Relaxed structures: Fm-3m TbTe(100) on Fm-3m Pd(100)

2 cells of TbTe(100) on 5 of Pd(100), with [010] along [01-3]; the film is strained by +0.3% and +0.3% in the plane and +0.2% along its normal. The learned potential PET-MAD placed the film on the substrate, for up to three pairs of terminations. DFT then relaxed up to 6 Å on each side of the interface, with the rest of the substrate held and the rest of the film rigid, and the same atoms of each slab alone.

The interface (30 Pd, 8 Tb and 8 Te atoms), relaxed in r2SCAN+rVV10:
46
Lattice="2.7557 5.5115 0 -5.5115 2.7557 0 0 0 35.84" pbc="T T F"
Pd -1.376 1.379 7.058
Pd -4.132 4.134 7.058
Pd -1.376 4.134 7.058
Pd 1.38 4.134 7.058
Pd -1.376 6.89 7.058
Pd -5.511 2.756 8.977
Pd -2.755 2.756 8.977
Pd 0.001 2.756 8.977
Pd -2.755 5.512 8.977
Pd 0.001 5.512 8.977
Pd -1.377 1.379 10.909
Pd -4.132 4.135 10.909
Pd -1.377 4.135 10.909
Pd 1.379 4.135 10.909
Pd -1.377 6.891 10.909
Pd -2.75 2.752 12.848
Pd 0.002 2.763 12.845
Pd -2.755 5.511 12.839
Pd -0.003 5.505 12.843
Pd -0.003 0.003 12.852
Pd -1.385 1.387 14.791
Pd -1.355 4.127 14.848
Pd 1.338 4.133 14.821
Pd -4.114 4.17 14.77
Pd -1.379 6.839 14.773
Pd -2.794 2.741 16.732
Pd -5.489 2.761 16.651
Pd -2.763 5.524 16.843
Pd 0.018 2.74 16.898
Pd -0.012 5.499 16.925
Tb -1.789 3.798 18.855
Tb 2.006 4.709 18.905
Te 0.741 1.947 19.33
Te -0.508 6.564 19.314
Tb 0.786 2.187 22.299
Tb -0.56 6.311 22.29
Te -1.956 3.574 22.39
Te 2.181 4.925 22.392
Te 0.8 2.184 25.3
Te -0.578 6.317 25.3
Tb -1.954 3.558 25.74
Tb 2.18 4.936 25.74
Tb 0.802 2.187 28.233
Tb -0.576 6.321 28.233
Te -1.954 3.565 28.847
Te 2.18 4.943 28.847

The strained slab of Fm-3m TbTe(100) alone (8 Tb and 8 Te atoms), relaxed in r2SCAN+rVV10:
16
Lattice="2.7557 5.5115 0 -5.5115 2.7557 0 0 0 23.04" pbc="T T F"
Te 0.779 2.164 6.494
Te -0.601 6.304 6.494
Tb -1.974 3.546 7.204
Tb 2.152 4.922 7.204
Tb 0.777 2.171 9.606
Tb -0.597 6.296 9.606
Te -1.982 3.543 10.21
Te 2.16 4.923 10.21
Te 0.775 2.167 12.927
Te -0.603 6.301 12.927
Tb -1.978 3.542 13.367
Tb 2.155 4.92 13.367
Tb 0.777 2.171 15.861
Tb -0.601 6.305 15.861
Te -1.979 3.549 16.475
Te 2.155 4.927 16.475
